Relaxed structures from a DFT study of an N dangling bond (backed by two Si) near the interface of Si3N4 on the polar faces of GaN

They can include metastable forms and reference structures, such as a clean host or a free molecule. Learned potentials proposed many of the starting structures, and made any amorphous part.

A reaction's end (Ga75H22N146Si50, charge +1), relaxed in r2SCAN:
293
Lattice="11.4786 0 0 -0.4415 11.4701 0 -0.2932 -0.2245 23.9293" pbc="T T T"
H 7.24 10.301 0.024
N 10.159 1.232 0.448
N 0.033 6.63 0.544
N 9.182 4.405 0.688
N 1.685 0.433 0.835
N 6.992 1.966 0.793
N 3.84 2.714 0.842
N 0.762 3.566 0.839
N 6.13 4.98 0.765
N 2.167 8.857 0.83
N 10.538 9.636 0.783
N 4.302 11.092 0.784
N 3.057 5.777 0.86
N 8.303 7.355 0.927
N 5.264 8.079 0.893
N 7.416 10.404 1.012
Ga 8.734 2.501 1.257
Ga 10.133 7.841 1.349
Ga 9.231 10.97 1.32
Ga 0.404 1.679 1.363
Ga 5.692 3.171 1.412
Ga 10.949 4.875 1.422
Ga 4.75 6.263 1.415
Ga 1.785 7.03 1.366
Ga 0.841 10.184 1.385
Ga 6.53 0.275 1.451
Ga 3.37 0.902 1.458
Ga 2.584 4.088 1.467
Ga 7.844 5.561 1.462
Ga 3.916 9.337 1.493
Ga 6.997 8.614 1.56
N 0.354 1.741 3.337
N 8.794 2.505 3.271
N 10.966 4.832 3.34
N 1.692 7.089 3.35
N 10.105 7.847 3.31
N 9.219 10.938 3.297
N 6.532 0.198 3.402
N 3.472 0.948 3.406
N 5.653 3.26 3.37
N 2.569 4.003 3.408
N 7.873 5.549 3.381
N 4.813 6.317 3.384
N 3.909 9.364 3.411
N 0.813 10.124 3.359
N 7.001 8.613 3.463
Ga 1.68 0.45 3.986
Ga 10.089 1.237 3.99
Ga 7.011 1.997 3.961
Ga 3.9 2.735 4.026
Ga 0.802 3.51 3.996
Ga 9.209 4.268 3.982
Ga 6.1 5.03 4.019
Ga 3.023 5.807 3.982
Ga -0.053 6.603 4.013
Ga 8.35 7.335 4.014
Ga 2.12 8.862 4.017
Ga 10.529 9.647 3.972
Ga 7.454 10.427 4.005
Ga 5.227 8.083 4.056
Ga 4.342 11.157 4.053
N 7.005 1.988 5.932
N 9.213 4.275 5.934
N 3.02 5.805 5.947
N 10.525 9.647 5.934
N 1.685 0.457 5.96
N 10.09 1.224 5.955
N 3.9 2.743 5.978
N 0.807 3.511 5.953
N 6.112 5.032 5.962
N -0.068 6.582 5.961
N 8.341 7.344 5.956
N 5.225 8.095 5.991
N 2.129 8.874 5.967
N 7.451 10.414 5.958
N 4.341 11.159 5.998
Ga 6.557 0.209 6.593
Ga 3.445 0.965 6.614
Ga 0.377 1.732 6.616
Ga 8.761 2.493 6.582
Ga 5.671 3.244 6.589
Ga 2.575 4.024 6.594
Ga 10.977 4.789 6.586
Ga 7.881 5.553 6.56
Ga 4.782 6.299 6.596
Ga 1.71 7.085 6.588
Ga 10.1 7.876 6.594
Ga 7.002 8.624 6.571
Ga 3.893 9.37 6.606
Ga 0.807 10.149 6.61
Ga 9.213 10.911 6.603
N 8.757 2.497 8.54
N 5.665 3.236 8.544
N 10.99 4.791 8.542
N 7.877 5.565 8.5
N 4.786 6.288 8.546
N 1.716 7.087 8.533
N 10.106 7.902 8.546
N 6.994 8.626 8.518
N 3.891 9.356 8.55
N 6.544 0.195 8.559
N 3.444 0.966 8.573
N 0.386 1.729 8.594
N 2.576 4.018 8.557
N 0.814 10.145 8.585
N 9.21 10.91 8.569
Ga 9.202 4.302 9.121
Ga -0.056 6.602 9.131
Ga 8.332 7.354 9.115
Ga 5.233 8.081 9.133
Ga 10.084 1.228 9.184
Ga 6.991 1.978 9.181
Ga 3.895 2.75 9.208
Ga 0.832 3.518 9.228
Ga 6.126 5.017 9.151
Ga 3.012 5.8 9.192
Ga 2.133 8.856 9.21
Ga 7.438 10.396 9.178
Ga 4.316 11.14 9.167
Ga 1.704 0.44 9.26
Ga 10.541 9.676 9.264
N 8.342 7.377 11.034
N 10.065 1.244 11.137
N 9.196 4.342 11.05
N 6.139 4.984 11.108
N 3.004 5.8 11.143
N -0.06 6.637 11.055
N 5.244 8.046 11.075
N 4.274 11.093 11.109
N 1.71 0.422 11.249
N 6.993 1.959 11.157
N 3.893 2.753 11.17
N 0.826 3.53 11.237
N 2.144 8.829 11.175
N 7.422 10.394 11.153
N 10.548 9.738 11.305
Ga 10.957 4.872 11.642
Ga 6.471 0.156 11.709
Ga 8.771 2.568 11.687
Ga 7.868 5.624 11.709
Ga 4.796 6.251 11.698
Ga 10.088 7.894 11.724
Ga 6.997 8.586 11.697
Ga 3.931 9.281 11.738
Ga 3.483 0.958 11.845
Ga 0.355 1.713 11.806
Ga 5.665 3.216 11.76
Ga 1.675 7.047 11.809
Ga 9.123 10.994 11.837
Ga 2.605 4.052 11.913
Ga 0.916 10.096 11.967
H 3.67 1.092 13.436
H 0.252 1.536 13.373
N 6.094 0.002 13.549
N 8.96 2.951 13.545
N 10.793 5.207 13.584
N 8.084 5.78 13.63
N 5.008 6.098 13.6
N 10.002 7.829 13.629
N 6.985 8.286 13.594
N 1.408 7.115 13.74
N 4.058 8.675 13.744
N 2.945 4.258 13.8
N 9.02 -0.008 13.925
N 5.573 3.125 13.872
H -0.002 4.56 13.992
N 1.556 9.797 13.958
H 6.544 3.385 14.085
Si 9.151 4.577 14.077
Si 8.405 7.423 14.147
H 4.263 9.614 14.121
Si 5.499 7.606 14.191
Si -0.216 6.842 14.262
H 0.363 2.757 14.379
Si 4.552 4.646 14.35
Si 2.394 8.319 14.477
H 9.309 10.95 14.455
H 1.534 1.271 14.576
Si 5.628 1.336 14.583
Si 6.956 11.158 14.61
Si 8.826 1.71 14.691
N 0.546 3.389 15.162
N 7.264 1.366 15.281
Si 2.172 3.915 15.272
Si 0.885 10.52 15.267
N 1.565 0.786 15.472
N 9.198 4.33 15.746
N 10.686 10.639 15.714
N 4.687 0.445 15.918
N 10.076 1.84 15.906
N 3.35 2.717 15.855
N 5.695 7.642 15.905
N 8.477 7.859 15.858
N 6.603 10.166 15.929
N -0.381 6.794 16.015
N 4.694 4.823 16.083
Si 10.603 3.468 16.181
N 2.796 8.055 16.179
Si -0.2 0.782 16.343
Si 3.112 1.153 16.334
H 9.033 5.121 16.356
N 1.949 5.253 16.398
Si 7.044 8.577 16.446
Si 9.811 7.583 16.902
Si 4.38 7.918 16.903
N 1.334 10.106 16.913
Si 5.304 10.85 16.936
Si 4.537 3.341 16.983
H 6.429 2.067 17.072
Si 3.442 5.39 17.208
Si 0.498 5.753 17.158
Si -0.328 10.197 17.347
N 4.265 9.57 17.534
N 11.074 4.203 17.618
Si 2.534 9.174 17.613
N 5.69 2.355 17.718
H 6.818 6.042 17.835
N 2.582 1.331 17.931
N -0.146 0.322 18.024
N 10.334 8.91 17.954
N 9.403 6.434 18.093
N 4.064 6.693 18.102
N 6.865 0.119 18.181
N 3.486 3.993 18.193
N 7.093 8.764 18.157
H 2.16 0.56 18.423
N 0.609 6.742 18.591
H 8.717 2.137 18.711
Si 7.93 5.987 18.798
Si 2.671 2.726 18.943
Si 7.377 10.354 18.891
N 9.644 2.2 19.122
Si 10.06 3.882 19.061
Si 5.91 1.271 19.16
N 8.357 4.42 19.337
N 2.104 8.851 19.33
Si 10.571 6.506 19.381
Si 10.352 0.686 19.462
N 8.987 10.666 19.506
Si 6.507 8.119 19.727
Si 10.113 9.287 19.663
Si 4.282 6.27 19.832
N 4.977 -0.077 19.948
Si 1.609 7.262 19.946
N 1.302 3.019 19.968
N 3.829 2.283 20.104
N 10.933 4.97 20.078
N 5.429 4.893 20.16
N 2.57 5.854 20.272
N 7.502 6.853 20.25
N 9.9 7.763 20.325
N 4.897 7.918 20.273
N 6.645 9.748 20.324
N 6.408 2.468 20.369
Si 7.118 4.036 20.443
N 2.145 0.315 20.505
Si 1.128 4.648 20.621
N -0.023 9.887 20.603
Si 1.723 10.058 20.594
Si 3.781 0.729 20.803
Si 4.899 3.36 20.756
Si 4.785 9.729 20.811
N 10.992 0.929 21.149
Si 1.133 1.592 21.065
H -0.383 10.695 21.128
Si 8.695 7.363 21.481
H 0.167 8.225 21.524
N 0.709 7.362 21.56
N 3.14 9.873 21.678
Si 7.263 10.091 21.927
N 8.365 0.284 22.146
N 7.364 4.301 22.176
N 0.777 4.825 22.325
N 8.209 8.743 22.322
N 4.515 3.632 22.41
N 9.55 6.02 22.364
N 5.53 10.144 22.407
H 7.562 0.825 22.492
N 4.08 0.936 22.474
Si 9.8 1.257 22.522
N 1.679 2.298 22.541
N 10.122 3.03 22.522
H 5.491 6.115 22.56
Si -0.159 6.233 22.657
Si 8.969 4.392 22.844
Si 5.785 4.72 22.948
Si 0.382 3.349 23.05
Si 4.053 10.825 22.969
Si 3.431 2.403 23.054
H 1.932 8.63 23.738
H 10.173 9.396 23.691
H 7.953 7.283 23.846
H 5.009 7.907 23.803

A reaction's end (Ga75H22N146Si50, charge +1), relaxed in r2SCAN:
293
Lattice="11.4786 0 0 -0.4415 11.4701 0 -0.2932 -0.2245 23.9293" pbc="T T T"
H 7.236 10.3 0.022
N 10.159 1.232 0.441
N 0.029 6.63 0.541
N 9.181 4.404 0.684
N 6.989 1.965 0.791
N 3.836 2.714 0.838
N 0.758 3.567 0.835
N 6.127 4.979 0.763
N 2.165 8.858 0.828
N 10.536 9.636 0.779
N 4.298 11.092 0.782
N 1.683 0.437 0.863
N 3.049 5.776 0.889
N 8.3 7.354 0.923
N 5.261 8.079 0.89
N 7.414 10.404 1.01
Ga 8.732 2.497 1.253
Ga 10.127 7.842 1.348
Ga 9.228 10.972 1.316
Ga 0.389 1.685 1.365
Ga 5.691 3.17 1.412
Ga 10.945 4.875 1.422
Ga 4.76 6.265 1.414
Ga 1.769 7.039 1.373
Ga 0.836 10.176 1.386
Ga 6.528 0.274 1.451
Ga 3.38 0.904 1.463
Ga 2.575 4.071 1.472
Ga 7.843 5.56 1.46
Ga 3.915 9.339 1.494
Ga 6.996 8.614 1.559
N 0.354 1.741 3.337
N 8.793 2.503 3.267
N 10.965 4.832 3.339
N 10.104 7.846 3.307
N 9.218 10.937 3.294
N 6.529 0.196 3.401
N 3.47 0.948 3.407
N 5.65 3.259 3.369
N 2.567 4.003 3.408
N 7.871 5.548 3.378
N 4.808 6.314 3.379
N 1.69 7.088 3.35
N 3.906 9.364 3.411
N 0.813 10.124 3.356
N 6.999 8.61 3.46
Ga 1.678 0.45 3.994
Ga 10.087 1.235 3.992
Ga 7.009 1.995 3.962
Ga 3.899 2.734 4.034
Ga 0.798 3.509 4.003
Ga 9.207 4.266 3.983
Ga 6.099 5.028 4.021
Ga 3.02 5.806 3.991
Ga -0.058 6.601 4.019
Ga 8.349 7.334 4.016
Ga 2.119 8.863 4.023
Ga 10.527 9.646 3.975
Ga 7.453 10.426 4.005
Ga 5.226 8.083 4.057
Ga 4.342 11.157 4.06
N 7.003 1.987 5.93
N 9.213 4.273 5.931
N 10.529 9.645 5.933
N 1.685 0.455 5.964
N 10.091 1.223 5.953
N 3.897 2.742 5.983
N 0.808 3.508 5.955
N 6.111 5.031 5.961
N 3.018 5.803 5.951
N -0.068 6.58 5.963
N 8.343 7.342 5.955
N 5.223 8.092 5.989
N 2.126 8.873 5.97
N 7.452 10.412 5.955
N 4.338 11.159 6.002
Ga 6.559 0.207 6.596
Ga 3.442 0.965 6.628
Ga 0.376 1.729 6.628
Ga 8.76 2.492 6.584
Ga 5.671 3.243 6.595
Ga 2.572 4.022 6.608
Ga 10.977 4.786 6.594
Ga 7.883 5.551 6.563
Ga 4.782 6.298 6.602
Ga 1.708 7.084 6.597
Ga 10.102 7.876 6.602
Ga 7.003 8.622 6.573
Ga 3.892 9.368 6.611
Ga 0.806 10.15 6.625
Ga 9.215 10.909 6.604
N 8.754 2.496 8.533
N 5.663 3.236 8.548
N 10.993 4.784 8.545
N 7.88 5.563 8.499
N 4.786 6.287 8.549
N 1.715 7.086 8.54
N 6.996 8.622 8.516
N 6.549 0.191 8.557
N 3.442 0.968 8.589
N 0.387 1.724 8.6
N 2.573 4.016 8.569
N 10.11 7.901 8.551
N 3.891 9.353 8.55
N 0.816 10.149 8.598
N 9.217 10.904 8.561
Ga 9.204 4.297 9.128
Ga -0.057 6.594 9.142
Ga 8.335 7.351 9.12
Ga 5.236 8.081 9.138
Ga 10.079 1.224 9.189
Ga 6.992 1.976 9.188
Ga 3.896 2.754 9.22
Ga 6.13 5.017 9.155
Ga 3.012 5.799 9.2
Ga 2.133 8.857 9.222
Ga 7.449 10.392 9.178
Ga 4.322 11.137 9.163
Ga 1.699 0.443 9.294
Ga 0.827 3.506 9.255
Ga 10.543 9.677 9.284
N 9.198 4.336 11.05
N 8.349 7.374 11.036
N 10.048 1.239 11.117
N 6.146 4.987 11.107
N -0.058 6.624 11.064
N 5.25 8.045 11.078
N 7.443 10.382 11.14
N 4.286 11.084 11.105
N 6.985 1.953 11.155
N 3.898 2.765 11.196
N 3.01 5.802 11.153
N 2.147 8.829 11.182
N 1.722 0.43 11.295
N 0.826 3.514 11.256
N 10.555 9.739 11.321
Ga 6.497 0.137 11.701
Ga 8.769 2.559 11.696
Ga 10.958 4.854 11.668
Ga 7.878 5.62 11.711
Ga 4.806 6.251 11.701
Ga 10.095 7.891 11.73
Ga 7.006 8.587 11.7
Ga 3.935 9.275 11.746
Ga 3.515 0.96 11.804
Ga 5.684 3.226 11.786
Ga 1.672 7.049 11.81
Ga 0.318 1.705 11.9
Ga 2.593 4.062 11.923
Ga 9.128 11.003 11.874
Ga 0.924 10.099 12.002
H 0.014 1.486 13.411
H 2.369 2.183 13.386
N 6.129 -0.105 13.52
H 4.1 1.143 13.451
N 8.901 2.953 13.545
N 10.792 5.165 13.594
N 8.074 5.776 13.633
N 5.021 6.104 13.607
N 10.005 7.789 13.631
N 6.988 8.28 13.594
H 1.852 1.755 13.718
N 1.41 7.104 13.743
N 4.056 8.671 13.746
N 2.968 4.335 13.836
N 9.03 -0.016 13.925
N 5.592 3.155 13.853
H -0.051 4.449 14.036
N 1.564 9.794 13.959
H 6.567 3.372 14.092
Si 9.14 4.562 14.089
H 4.262 9.613 14.116
Si 8.402 7.414 14.154
Si 5.501 7.622 14.199
Si -0.217 6.791 14.27
Si 4.606 4.645 14.38
Si 5.522 1.256 14.465
Si 2.387 8.323 14.475
H 9.338 10.973 14.472
Si 6.97 11.152 14.61
Si 8.808 1.713 14.704
N 7.211 1.347 15.229
N 0.523 3.472 15.215
Si 2.106 3.922 15.287
Si 0.884 10.578 15.25
N 1.523 0.786 15.495
N 10.663 10.648 15.666
N 3.339 2.753 15.835
N 9.184 4.321 15.755
N 4.634 0.433 15.879
N 10.049 1.831 15.925
N 5.697 7.642 15.91
N 8.474 7.857 15.858
N 6.594 10.162 15.932
N -0.381 6.774 16.021
N 4.752 4.819 16.105
Si -0.115 0.83 16.239
Si 10.618 3.458 16.16
N 2.814 8.032 16.175
Si 3.018 1.168 16.264
H 9.015 5.111 16.363
N 1.991 5.303 16.419
Si 7.044 8.58 16.447
Si 9.812 7.58 16.897
Si 4.387 7.917 16.915
N 1.278 10.015 16.892
Si 5.274 10.868 16.9
H 6.404 2.015 17.033
Si 4.548 3.324 16.965
Si 3.485 5.385 17.22
Si 0.493 5.723 17.155
Si -0.379 10.214 17.29
N 4.236 9.575 17.517
N 11.043 4.209 17.638
Si 2.499 9.163 17.608
N 5.681 2.315 17.697
H 6.808 6.039 17.843
N 2.589 1.347 17.913
N 10.309 8.916 17.937
N -0.145 0.331 17.987
N 9.393 6.444 18.098
N 4.094 6.691 18.115
N 6.847 0.105 18.169
N 3.51 3.978 18.188
N 7.083 8.757 18.159
H 1.976 0.633 18.282
H 8.764 2.125 18.595
N 0.603 6.73 18.6
Si 7.925 5.99 18.798
Si 2.675 2.715 18.932
Si 7.374 10.352 18.88
Si 5.909 1.26 19.149
N 9.624 2.197 19.136
Si 10.046 3.875 19.059
N 8.355 4.428 19.347
N 2.108 8.839 19.336
Si 10.362 0.685 19.409
Si 10.562 6.514 19.377
N 8.982 10.668 19.497
Si 10.113 9.296 19.639
Si 6.507 8.123 19.727
Si 4.289 6.276 19.84
Si 1.607 7.259 19.944
N 4.979 -0.081 19.954
N 1.311 3.024 19.967
N 3.823 2.284 20.108
N 10.938 4.972 20.081
N 5.429 4.896 20.169
N 2.573 5.853 20.272
N 7.5 6.857 20.256
N 9.899 7.773 20.325
N 4.899 7.923 20.283
N 6.646 9.752 20.323
N 6.399 2.469 20.354
Si 7.118 4.029 20.441
N 2.144 0.314 20.501
Si 1.145 4.647 20.616
N -0.026 9.883 20.598
Si 1.717 10.06 20.583
Si 3.777 0.729 20.796
Si 4.894 3.36 20.751
Si 4.784 9.73 20.812
N 10.989 0.932 21.13
Si 1.129 1.59 21.052
H -0.388 10.697 21.114
Si 8.693 7.371 21.478
H 0.17 8.231 21.524
N 0.703 7.362 21.561
N 3.136 9.871 21.678
Si 7.262 10.094 21.923
N 8.362 0.283 22.149
N 7.361 4.291 22.176
N 0.778 4.823 22.323
N 8.204 8.743 22.329
N 4.512 3.631 22.409
N 9.551 6.016 22.355
N 5.53 10.143 22.41
H 7.565 0.819 22.514
N 4.076 0.933 22.472
Si 9.803 1.254 22.497
N 1.671 2.289 22.54
N 10.121 3.031 22.516
H 5.492 6.113 22.562
Si -0.162 6.233 22.652
Si 8.967 4.387 22.84
Si 5.785 4.716 22.944
Si 3.427 2.398 23.048
Si 0.377 3.344 23.043
Si 4.05 10.824 22.964
H 1.931 8.63 23.735
H 10.17 9.395 23.687
H 7.948 7.287 23.842
H 5.008 7.912 23.799

A reaction's end (Ga75H22N146Si50, charge +1), relaxed in r2SCAN:
293
Lattice="11.4786 0 0 -0.4415 11.4701 0 -0.2932 -0.2245 23.9293" pbc="T T T"
H 7.239 10.308 0.024
N 10.159 1.229 0.446
N 0.033 6.628 0.543
N 9.183 4.403 0.688
N 1.685 0.433 0.839
N 6.991 1.966 0.796
N 3.837 2.713 0.842
N 0.761 3.565 0.836
N 6.129 4.98 0.767
N 2.166 8.858 0.832
N 10.539 9.636 0.783
N 4.302 11.092 0.787
N 3.056 5.777 0.861
N 8.303 7.355 0.926
N 5.263 8.079 0.894
N 7.417 10.405 1.012
Ga 8.735 2.5 1.255
Ga 10.134 7.841 1.347
Ga 9.232 10.97 1.32
Ga 0.404 1.678 1.362
Ga 5.69 3.171 1.411
Ga 10.95 4.874 1.421
Ga 4.749 6.263 1.415
Ga 1.785 7.031 1.366
Ga 0.841 10.184 1.387
Ga 6.529 0.275 1.452
Ga 3.37 0.901 1.459
Ga 2.582 4.088 1.466
Ga 7.844 5.561 1.46
Ga 3.916 9.338 1.495
Ga 6.997 8.615 1.557
N 0.355 1.744 3.338
N 8.795 2.506 3.271
N 10.967 4.834 3.34
N 10.106 7.849 3.309
N 9.22 10.94 3.299
N 6.532 0.199 3.404
N 3.472 0.95 3.408
N 5.653 3.262 3.37
N 2.569 4.005 3.408
N 7.874 5.551 3.38
N 4.813 6.319 3.384
N 1.692 7.092 3.351
N 3.908 9.367 3.413
N 0.814 10.126 3.361
N 7.001 8.615 3.462
Ga 1.68 0.453 3.988
Ga 10.091 1.239 3.991
Ga 7.011 1.999 3.959
Ga 3.899 2.737 4.027
Ga 0.802 3.512 3.997
Ga 9.21 4.27 3.98
Ga 6.1 5.033 4.017
Ga 3.023 5.81 3.982
Ga -0.052 6.605 4.014
Ga 8.351 7.338 4.012
Ga 2.12 8.865 4.02
Ga 10.531 9.649 3.974
Ga 7.455 10.429 4.004
Ga 5.228 8.086 4.055
Ga 4.342 11.16 4.055
N 7.006 1.992 5.932
N 9.215 4.279 5.934
N 3.021 5.81 5.948
N 10.53 9.652 5.937
N 1.686 0.462 5.964
N 10.094 1.228 5.958
N 3.9 2.747 5.98
N 0.809 3.514 5.956
N 6.114 5.037 5.96
N -0.066 6.587 5.962
N 8.344 7.349 5.954
N 5.225 8.1 5.99
N 2.128 8.881 5.971
N 7.454 10.418 5.958
N 4.34 11.164 6.001
Ga 6.558 0.212 6.591
Ga 3.444 0.97 6.619
Ga 0.38 1.736 6.621
Ga 8.762 2.497 6.58
Ga 5.672 3.249 6.586
Ga 2.577 4.029 6.596
Ga 10.98 4.794 6.586
Ga 7.883 5.559 6.556
Ga 4.783 6.305 6.595
Ga 1.712 7.09 6.589
Ga 10.102 7.882 6.595
Ga 7.003 8.627 6.569
Ga 3.894 9.374 6.608
Ga 0.809 10.156 6.619
Ga 9.216 10.915 6.603
N 8.758 2.502 8.539
N 5.665 3.244 8.542
N 10.993 4.797 8.543
N 7.88 5.573 8.496
N 4.789 6.295 8.545
N 1.718 7.096 8.535
N 10.109 7.91 8.549
N 6.997 8.63 8.515
N 6.544 0.198 8.556
N 3.443 0.974 8.583
N 0.391 1.735 8.605
N 2.578 4.027 8.56
N 3.892 9.362 8.551
N 0.819 10.159 8.6
N 9.215 10.914 8.568
Ga 9.204 4.31 9.114
Ga 6.129 5.025 9.147
Ga -0.053 6.61 9.131
Ga 8.334 7.36 9.115
Ga 5.235 8.088 9.134
Ga 10.086 1.232 9.181
Ga 6.988 1.982 9.175
Ga 3.898 2.76 9.209
Ga 0.836 3.525 9.234
Ga 3.015 5.81 9.193
Ga 2.135 8.865 9.22
Ga 7.441 10.399 9.17
Ga 4.317 11.145 9.165
Ga 1.707 0.451 9.285
Ga 10.547 9.683 9.273
N 9.196 4.35 11.044
N 8.347 7.383 11.036
N 10.065 1.248 11.133
N 6.987 1.959 11.148
N 6.144 4.993 11.101
N 3.009 5.812 11.142
N -0.057 6.646 11.055
N 5.248 8.057 11.074
N 7.428 10.395 11.141
N 4.271 11.099 11.11
N 3.899 2.766 11.176
N 0.831 3.541 11.245
N 2.146 8.84 11.181
N 1.72 0.444 11.308
N 10.558 9.749 11.315
Ga 10.956 4.882 11.633
Ga 6.478 0.15 11.699
Ga 8.763 2.573 11.654
Ga 7.868 5.632 11.709
Ga 4.802 6.261 11.698
Ga 10.092 7.904 11.728
Ga 7 8.592 11.699
Ga 3.51 0.979 11.835
Ga 0.344 1.732 11.826
Ga 5.677 3.231 11.77
Ga 1.678 7.057 11.812
Ga 3.933 9.284 11.75
Ga 9.123 10.994 11.832
Ga 2.613 4.07 11.921
Ga 0.929 10.101 12.014
H 0.15 1.593 13.395
N 6.076 -0.058 13.525
H 3.919 1.18 13.478
N 8.909 2.954 13.521
N 10.779 5.202 13.574
N 8.079 5.783 13.638
N 5.038 6.11 13.593
N 10 7.827 13.63
N 6.991 8.302 13.596
N 1.403 7.116 13.74
N 4.06 8.673 13.745
N 5.587 3.138 13.841
N 2.989 4.284 13.792
N 8.977 -0.008 13.914
H 0.001 4.561 13.965
N 1.578 9.802 13.962
H 6.558 3.352 14.084
Si 9.139 4.574 14.066
Si 8.403 7.429 14.149
H 4.257 9.613 14.124
Si 5.503 7.617 14.194
Si 4.599 4.652 14.341
Si -0.219 6.841 14.26
H 0.577 2.765 14.371
Si 5.474 1.28 14.504
Si 2.393 8.319 14.485
H 9.285 10.987 14.464
Si 8.689 1.698 14.619
Si 6.911 11.128 14.607
H 10.762 1.805 14.694
N 0.619 3.451 15.128
N 7.184 1.345 15.255
Si 2.242 3.941 15.272
Si 0.91 10.571 15.259
N 1.532 0.792 15.497
N 10.248 1.829 15.617
N 9.215 4.278 15.738
N 10.681 10.631 15.684
N 3.385 2.721 15.841
N 4.627 0.41 15.898
N 5.695 7.637 15.906
N 8.471 7.848 15.859
N 6.579 10.155 15.937
N -0.381 6.774 16.012
Si 10.684 3.521 16.127
N 4.732 4.813 16.08
N 2.807 8.038 16.177
Si -0.031 0.757 16.324
Si 3.03 1.162 16.286
H 9.026 5.054 16.364
N 1.995 5.272 16.407
Si 7.038 8.57 16.452
Si 9.803 7.56 16.9
Si 4.382 7.919 16.908
N 1.289 10.019 16.912
Si 5.263 10.848 16.929
Si 4.559 3.32 16.974
H 6.421 2.019 17.057
Si 3.49 5.384 17.215
Si 0.54 5.77 17.153
Si -0.368 10.161 17.304
N 4.25 9.561 17.547
N -0.367 4.186 17.599
Si 2.517 9.153 17.616
N 5.699 2.327 17.711
H 6.824 6.021 17.835
N 2.583 1.348 17.923
N 10.29 8.894 17.946
N -0.17 0.313 17.996
N 9.408 6.402 18.085
N 4.093 6.688 18.11
N 6.847 0.102 18.175
N 3.518 3.983 18.191
N 7.088 8.748 18.16
H 2.116 0.582 18.384
N 0.613 6.748 18.589
Si 7.933 5.973 18.801
Si 2.687 2.722 18.938
Si 7.365 10.345 18.884
H 8.633 2.17 19.041
N 9.647 2.194 19.041
Si 10.067 3.877 19.031
Si 5.903 1.26 19.156
N 8.366 4.41 19.349
N 2.113 8.837 19.345
Si 10.349 0.676 19.431
Si 10.575 6.497 19.374
N 8.976 10.663 19.499
Si 6.504 8.11 19.731
Si 10.103 9.281 19.654
Si 4.287 6.266 19.839
N 4.976 -0.087 19.956
N 1.315 3.015 19.964
Si 1.613 7.257 19.954
N 3.84 2.272 20.105
N 10.943 4.959 20.058
N 5.434 4.885 20.169
N 7.502 6.843 20.25
N 2.572 5.846 20.27
N 9.9 7.753 20.317
N 4.898 7.909 20.289
N 6.643 9.74 20.324
N 6.42 2.462 20.365
Si 7.115 4.04 20.448
N 2.142 0.308 20.504
Si 1.133 4.639 20.615
N -0.03 9.883 20.589
Si 1.72 10.052 20.592
Si 3.778 0.72 20.804
Si 4.906 3.348 20.761
Si 4.782 9.722 20.815
N 10.983 0.929 21.131
Si 1.13 1.588 21.055
H -0.39 10.696 21.106
Si 8.698 7.356 21.477
H 0.165 8.22 21.521
N 0.707 7.357 21.561
N 3.137 9.869 21.684
Si 7.262 10.084 21.924
N 8.364 0.279 22.143
N 7.362 4.298 22.182
N 0.774 4.819 22.319
N 8.212 8.736 22.318
N 4.516 3.624 22.412
N 9.552 6.013 22.36
N 5.531 10.138 22.411
H 7.563 0.815 22.501
N 4.076 0.931 22.476
Si 9.801 1.25 22.515
N 1.673 2.29 22.537
N 10.119 3.025 22.518
H 5.486 6.112 22.562
Si -0.159 6.228 22.656
Si 8.969 4.387 22.844
Si 5.782 4.717 22.95
Si 0.38 3.344 23.045
Si 4.052 10.821 22.97
Si 3.427 2.397 23.052
H 1.933 8.633 23.739
H 10.175 9.397 23.691
H 7.955 7.284 23.845
H 5.006 7.909 23.803
